Relaxed structures from a DFT study of an O vacancy near the interface of amorphous HfO2 on amorphous InGaZnO4

They can include metastable forms and reference structures, such as a clean host or a free molecule. Learned potentials proposed many of the starting structures, and made any amorphous part.

A periodic cell (Ga40Hf80In40O319Zn40, charge +1, net moment 1 μB), relaxed in HSE06:
519
Lattice="11 11 0 -11 11 0 0 0 26.3517" pbc="T T T"
O -3.02 12.084 0.028
O 7.985 12.068 0.039
O 6.097 8.372 0.094
O -4.915 8.451 0.082
In 1.766 9.311 0.241
O 4.421 5.69 0.339
In -9.277 9.369 0.305
O 4.353 16.779 0.422
O 5.241 11.028 0.465
O -5.798 11.17 0.514
O 3.453 8.223 0.625
Ga 0.867 4.313 0.73
O -0.667 5.54 0.707
O -7.552 8.328 0.661
Ga 0.861 15.339 0.703
O -0.618 16.598 0.838
In -1.363 13.108 0.935
In -1.323 2.018 0.96
Zn 5.25 12.978 0.999
O 0.225 7.935 1.115
Zn -5.802 13.097 1.1
O 0.165 18.984 1.167
Zn -4.055 7.405 1.52
O -3.294 9.814 1.467
O 7.688 9.766 1.49
O -3.822 5.369 1.622
Zn 6.938 7.436 1.624
O -3.758 16.416 1.582
In -1.273 9.518 1.843
In 4.868 9.484 1.81
In -6.092 9.579 1.783
O 0.777 10.263 1.844
O 0.683 2.758 1.921
O -10.221 10.314 1.931
In 1.903 12.027 1.89
In -1.298 20.482 1.934
O 1.755 5.393 1.98
Zn -3.686 11.616 2.041
In -9.031 12.092 1.997
O 0.753 13.817 1.95
O 1.829 16.378 1.972
Ga -1.987 5.481 2.092
In 3.612 6.439 2.087
Zn 7.281 11.541 2.115
O -2.24 7.415 2.209
O 3.65 13.145 2.18
Ga -1.973 16.495 2.207
In 3.621 17.626 2.182
O -7.308 13.224 2.406
O 6.584 13.34 2.413
O -4.367 13.406 2.45
O -2.262 18.414 2.357
O -1.774 3.649 2.539
Ga 0.683 6.816 2.517
Ga 0.651 17.783 2.508
O -1.755 14.643 2.605
O -5.642 7.742 2.729
O 3.248 10.456 2.724
O -1.706 11.85 2.66
O 9.251 11.81 2.686
O 5.263 7.645 2.781
O -7.721 10.46 2.825
Zn -4.668 15.246 2.844
Zn 2.982 14.779 2.873
Zn 6.216 15.175 2.897
O 2.004 18.844 3.11
O 2.049 7.814 3.173
O 4.68 5.006 3.42
O 5.873 10.725 3.412
O -5.066 10.796 3.383
O 4.522 15.91 3.439
Ga 1.762 9.621 3.549
O -0.564 5.911 3.558
Ga -9.267 9.646 3.567
Zn 4.318 11.912 3.644
O -0.536 16.899 3.62
In 0.083 3.811 3.681
Zn 3.445 3.555 3.822
Zn -6.634 11.862 3.759
Zn 8.207 13.425 3.832
In 0.109 14.834 3.763
O -0.755 9.233 3.893
Zn -2.801 13.449 3.906
O -0.842 20.222 3.989
O -9.777 11.624 4.12
O 1.238 11.57 4.063
In -1.959 7.554 4.43
O -3.409 5.948 4.46
O 1.999 14.986 4.548
O -3.357 16.755 4.481
In -0.783 11.293 4.553
In 10.166 11.276 4.605
In -2.068 18.522 4.556
O 1.835 3.97 4.746
In 5.548 6.686 4.663
In -5.245 7.155 4.689
Ga 6.766 10.151 4.901
Ga -4.129 10.347 4.87
O 3.66 17.851 4.948
O -0.931 2.532 5
O 7.02 8.374 5.029
O -3.76 8.6 4.987
O 6.79 14.221 4.992
O -0.794 13.62 5.165
O -4.098 14.133 5.217
O 3.463 6.57 5.3
O 8.131 11.446 5.267
O -2.77 11.594 5.259
O 3.78 12.688 5.325
O -7.244 12.834 5.336
O -8.889 9.491 5.405
O 2.315 9.527 5.367
In 3.622 15.838 5.506
Ga -3.795 4.783 5.827
In 2.086 11.613 6.029
Zn 5.46 13.106 6.007
Ga -3.717 15.738 5.994
Ga -8.013 8.054 6.118
In -8.983 11.649 6.087
Ga 3.003 8.075 6.181
Zn -5.586 13.246 6.161
In 2.127 5.263 6.296
O -5.395 5.594 6.285
O -5.049 11.124 6.298
O -1.223 7.478 6.398
O 0.045 10.621 6.437
O 5.949 10.957 6.379
O -5.288 16.546 6.465
O -1.172 18.488 6.477
O -0.037 21.736 6.522
Ga -0.475 2.982 6.728
O -6.281 8.515 6.719
O 0.022 4.751 6.817
Zn 0.203 8.714 6.835
Zn 0.304 19.79 6.766
Ga -0.368 14.089 6.893
O 4.57 8.424 7.091
Ga 7.704 11.886 7.068
Ga -3.29 11.976 7.069
O 1.61 7.298 7.2
O -2.723 4.83 7.318
O 1.754 18.477 7.329
Ga -1.274 5.984 7.409
O 0.061 15.787 7.403
O 0.961 2.008 7.486
Ga -6.145 10.186 7.462
O 0.984 12.909 7.527
O 3.234 15.516 7.515
O -2.651 15.859 7.515
Ga 4.841 10.148 7.58
Ga -1.265 17.098 7.627
O -1.84 2.144 7.679
Zn -5.45 6.997 7.661
O -7.874 10.775 7.711
O 3.134 10.823 7.749
O 6.441 13.189 7.668
Zn 5.579 6.902 7.772
O -4.501 13.214 7.816
O -1.765 13.167 7.778
O -2.52 10.564 7.989
Zn 1.715 16.666 8.018
O 8.438 10.608 8.172
In -0.591 11.423 8.245
O 2.614 4.737 8.293
In 10.407 11.445 8.443
O -3.856 7.283 8.685
O 7.166 7.32 8.787
Zn 1.987 2.91 8.853
In -3.233 3.459 8.861
Zn 1.321 6.228 8.875
O 0.666 9.484 8.887
O 0.568 20.57 8.866
O -5.239 10.403 9.013
In -3.124 14.403 9.028
O -0.66 6.304 9.122
Zn 2.015 13.333 9.082
In -3.498 9.218 9.195
O 5.655 10.501 9.185
Ga 4.161 15.62 9.161
O 4.423 17.53 9.178
Ga -8.66 10.118 9.275
Ga 2.371 10.13 9.281
In 7.532 9.231 9.354
Zn 5.413 12.512 9.405
O -7.004 13.67 9.411
O -0.793 17.699 9.363
O 4.542 6.343 9.456
Zn -5.369 12.354 9.531
Ga 4.296 4.472 9.645
O 3.87 13.796 9.574
O 6.012 15.506 9.904
O 2.33 16.481 10.015
O -7.439 9.02 10.109
Ga -0.133 19.365 10.084
O 3.534 9.037 10.188
O 7.121 13.006 10.228
O -4.794 15.459 10.185
O -0.821 11.311 10.326
O -9.06 11.575 10.253
O 2.18 11.616 10.273
O -1.006 1.032 10.379
O -3.636 12.868 10.387
O -2.052 4.037 10.517
In -4.803 6.596 10.484
Ga -0.283 9.492 10.467
Ga 3.091 18.209 10.512
In 6.443 6.616 10.628
O -1.883 8.721 10.553
O 1.4 3.146 10.716
Ga -1.488 5.799 10.675
O 1.941 6.381 10.69
Ga 3.489 7.296 10.7
O -1.957 15.006 10.725
O -1.747 20.047 10.67
O 1.215 13.867 10.817
Ga -1.4 16.751 10.845
O -4.601 8.742 11.072
O 6.406 8.853 11.138
Ga 4.933 10.076 11.128
O 1.346 18.937 11.106
Ga -6.116 9.876 11.214
O -6.14 11.712 11.242
In 8.224 11.68 11.303
In -7.826 12.912 11.336
O 5.018 11.924 11.399
Zn 0.502 0.558 11.511
Ga 1.554 15.531 11.463
O 3.597 4.312 11.598
Ga 1.611 4.72 11.613
O -2.978 6.404 11.612
Zn 0.766 11.871 11.636
In 3.309 13.03 11.602
Zn 6.535 14.277 11.63
In -2.387 11.831 11.687
O -2.802 17.535 11.736
O -6.557 6.736 11.811
Zn -4.197 14.345 11.78
O -0.188 5.372 11.934
O 0.756 9.615 11.93
O 0.007 16.422 11.962
O 4.718 6.907 12.073
In -1.288 3.263 12.31
O 3.183 15.034 12.275
In -2.816 8.536 12.393
O 0.222 20.964 12.577
In -1.2 14.397 12.702
In -2.358 19.525 12.661
O 4.261 9.68 12.821
O -0.601 12.447 12.848
O 7.827 13.2 12.846
Ga 4.481 5.273 12.872
O -3.337 10.519 12.945
Ga 4.261 16.318 12.93
O -0.234 1.675 13.043
O -6.654 9.531 12.962
O 7.967 10.551 12.956
Ga 1.054 19.364 12.993
O -3.182 13.288 13.056
O 5.938 15.434 13.076
O 2.276 12.138 13.216
O -8.406 12.24 13.246
O -4.843 15.6 13.242
Ga 0.74 8.525 13.336
O 1.744 6.918 13.419
Zn 5.517 8.396 13.38
O 1.3 4.083 13.472
Zn -3.444 5.595 13.476
O 2.022 17.758 13.479
O -0.609 18.592 13.517
O -0.907 7.721 13.661
O 0.754 14.864 13.662
O -1.682 4.601 13.904
O -3.738 7.557 13.948
Zn -5.404 8.485 13.863
Zn 10.296 10.829 13.947
Zn -3.395 16.968 13.875
O 7.206 7.818 13.979
O -1.821 15.834 14.05
Hf 0.123 5.713 14.07
Zn 3.178 10.556 14.077
Zn -7.76 10.554 14.153
Hf 0.22 16.814 14.204
Hf 1.323 2.244 14.425
Hf 7.314 11.975 14.53
Hf -3.844 11.936 14.616
Hf 1.14 13.112 14.628
O 4.044 5.432 14.659
O 1.899 19.972 14.722
O 1.743 9.025 14.8
O 4.25 16.586 14.77
O -5.634 13.218 14.896
Hf 2.869 7.189 15.193
O 4.638 8.112 15.189
O 5.488 13.143 15.222
Zn -2.207 7.572 15.268
O 8.885 10.921 15.28
Hf 3.033 18.293 15.301
Hf -5.489 15.163 15.368
Hf 5.54 15.155 15.442
O -3.745 5.071 15.478
O -2.48 10.796 15.493
O -10.421 11.429 15.45
O -0.268 2.864 15.639
O -6.205 8.283 15.577
O 6.093 10.686 15.616
O -0.599 13.713 15.556
O 1.486 5.757 15.714
O 0.447 11.427 15.663
O 8.203 13.33 15.72
O -5.183 10.867 15.796
O -3.038 13.36 15.841
O 1.65 16.861 15.793
O 2.61 2.683 15.925
O -0.99 6.067 15.855
O 2.388 13.89 15.901
O -3.906 16.252 15.94
O 3.109 10.946 15.965
O -0.813 16.948 16.006
Hf -1.922 4.196 16.09
O -7.865 10.944 16.077
Hf -1.92 15.195 16.109
Hf -1.128 1.193 16.479
Hf -1.375 12.054 16.479
Hf 5.911 8.815 16.563
Hf -6.551 12.382 16.578
Hf -9.659 9.859 16.71
Hf 1.236 9.878 16.723
Hf 4.748 11.83 16.742
O -3.313 7.946 16.795
O 7.679 8.035 16.927
O -0.265 8.265 17.035
Hf -4.989 9.203 17.047
O 2.378 7.859 17.083
O -6.105 14.719 17.13
O -0.139 19.278 17.148
O 2.463 18.958 17.171
Hf 0.577 6.434 17.415
O 5.41 15.329 17.392
Hf 0.617 17.413 17.437
O -0.046 4.345 17.535
O 0.097 15.164 17.556
Hf 1.854 3.381 17.657
O 10.484 10.666 17.719
O -0.697 10.575 17.833
Hf 1.977 14.392 17.76
O -2.682 4.65 17.869
O 5.237 7.395 17.852
O 4.92 9.995 17.947
O -2.493 15.619 17.962
Hf -3.965 17.138 18.048
O -5.722 7.515 18.055
O -5.155 12.424 18.077
O -1.68 2.026 18.229
Hf -4.261 6.075 18.236
Hf -1.954 8.761 18.2
O 6.069 12.461 18.153
O 3.625 13.14 18.234
Hf -1.863 19.831 18.153
O -3.477 10.081 18.342
O -1.629 12.932 18.321
O -8.834 10.294 18.428
O 2.202 10.287 18.368
O -7.608 13.169 18.384
O 2.134 5.251 18.529
O -6.072 10.009 18.6
O 8.025 10.461 18.639
O 2.242 16.271 18.584
O 0.93 2.054 18.76
Hf 3.591 8.502 18.92
O 1.139 13.006 18.895
Hf -7.473 8.531 19.051
Hf -5.747 14.159 19.146
Hf -1.102 3.776 19.215
O -2.87 7.202 19.23
Hf 5.33 14.185 19.207
Hf -1.002 14.717 19.242
O -2.711 18.207 19.21
O -0.393 6.182 19.261
O -4.996 16.069 19.305
O -0.342 17.033 19.294
Hf 9.832 11.474 19.605
O 1.706 7.832 19.666
Hf -1.087 11.456 19.69
Hf 2.705 11.806 19.741
O 1.658 18.812 19.726
O -5.123 5.266 19.761
Hf -4.686 11.261 19.767
Hf -8.447 11.823 19.781
Hf 6.587 11.422 19.901
O -0.92 20.159 19.939
O -0.986 9.033 19.955
O -4.13 13.418 20.221
O 6.963 13.548 20.264
O -2.358 4.768 20.405
Hf 1.41 5.841 20.365
O -6.429 12.278 20.442
O 4.714 12.313 20.405
Hf 1.454 16.832 20.396
O 4.321 7.505 20.532
O 3.328 9.922 20.485
O -2.257 15.66 20.488
O -1.207 2.263 20.676
O 0.433 4.132 20.706
O -6.745 7.586 20.686
O -7.994 9.927 20.67
O -2.777 11.044 20.709
O 0.696 11.121 20.663
O -10.404 11.227 20.687
O 0.559 15.055 20.715
O -1.134 13.177 20.771
O 4.204 14.817 20.79
O -6.759 14.881 20.767
Hf -1.724 6.615 20.898
Hf -1.678 17.543 20.917
O 8.319 11.247 21.006
Hf 0.782 9.094 21.062
Hf 0.828 20.168 21.083
O 6.157 9.928 21.373
O 2.42 12.949 21.442
O -8.71 13.086 21.427
O -4.948 9.95 21.482
Hf 4.638 5.739 21.629
Hf 4.689 16.72 21.625
O 0.175 7.053 21.718
Hf -3.437 14.555 21.724
O 0.181 18.009 21.735
Hf -3.3 3.65 21.828
O -2.948 18.791 21.838
Hf 0.391 2.316 21.913
O -2.984 7.803 21.883
Hf 0.536 13.294 21.881
O 2.55 5.962 21.985
O 2.578 16.921 22.03
O -4.46 16.267 22.12
Hf 4.314 9.248 22.204
O -4.466 5.243 22.295
Hf -6.784 9.246 22.3
Hf -3.032 9.767 22.347
Hf -6.842 13.351 22.326
Hf 8.057 9.732 22.362
Hf 4.251 13.349 22.359
O 2.182 8.719 22.513
O -0.841 9.559 22.542
O 2.12 19.687 22.639
O -0.806 20.507 22.59
O -2.061 5.463 22.77
O 4.183 11.215 22.828
O -2.053 16.546 22.807
O -6.934 11.256 22.872
O -4.807 13.48 22.914
O 6.317 13.475 22.908
O 5.118 7.4 23.023
O -5.88 7.412 23.103
O -2.037 2.8 23.19
O 4.164 4.311 23.194
O -2.231 13.865 23.206
O 4.21 15.283 23.228
O 0.659 11.837 23.446
O 0.62 0.853 23.464
O 0.533 3.454 23.55
Hf 1.586 7.025 23.458
O 0.478 14.414 23.529
Hf -3.71 17.726 23.512
Hf 1.555 17.966 23.469
Hf -3.742 6.737 23.571
O -2.433 11.12 23.947
O 7.277 8.774 24.049
O 8.599 11.076 23.991
O -3.7 8.794 24.069
O 3.311 13.084 24.289
O -7.687 13.153 24.325
Hf -1.281 15.402 24.328
Hf -1.227 4.417 24.356
Hf -0.546 10.437 24.357
Hf -0.52 21.389 24.403
O 0.123 6.064 24.509
O -6.981 9.309 24.51
O 4.037 9.261 24.47
Hf 7.522 12.905 24.502
O -4.828 11.328 24.6
O 6.195 11.342 24.592
Hf -3.614 12.994 24.552
O 0.109 17.022 24.572
O 2.982 6.359 24.668
O 2.975 17.364 24.696
O -5.07 16.855 24.799
O -5.084 5.896 24.913
O 0.691 8.646 24.862
Hf 4.194 11.223 24.873
Hf -6.819 11.278 24.913
O 0.676 19.626 24.94
Hf 1.244 2.047 25.022
Hf 1.256 13.049 25.005
O -2.446 6.415 25.145
Hf 3.98 4.318 25.162
Hf 3.989 15.39 25.202
O -2.462 17.389 25.167
Hf 4.627 7.417 25.281
Hf -6.408 7.454 25.326
O -2.834 3.665 25.379
O -2.789 14.653 25.499
Hf -0.799 7.282 25.822
O -1.634 9.258 25.844
Hf -3.651 10.034 25.758
Hf 7.316 10.004 25.782
O -5.462 14.094 25.8
O 5.477 14.15 25.847
O -0.114 0.712 25.942
O -0.282 3.252 25.906
O -0.131 11.775 25.915
O -0.266 14.307 25.911
Hf -0.821 18.271 25.854
O -1.676 20.222 25.852
O 2.237 3.705 26.003
O 2.25 14.704 25.992
O 2.434 11.363 26.099
Zn -4.221 4.709 26.216
O -8.559 11.425 26.167
Zn -4.201 15.795 26.18
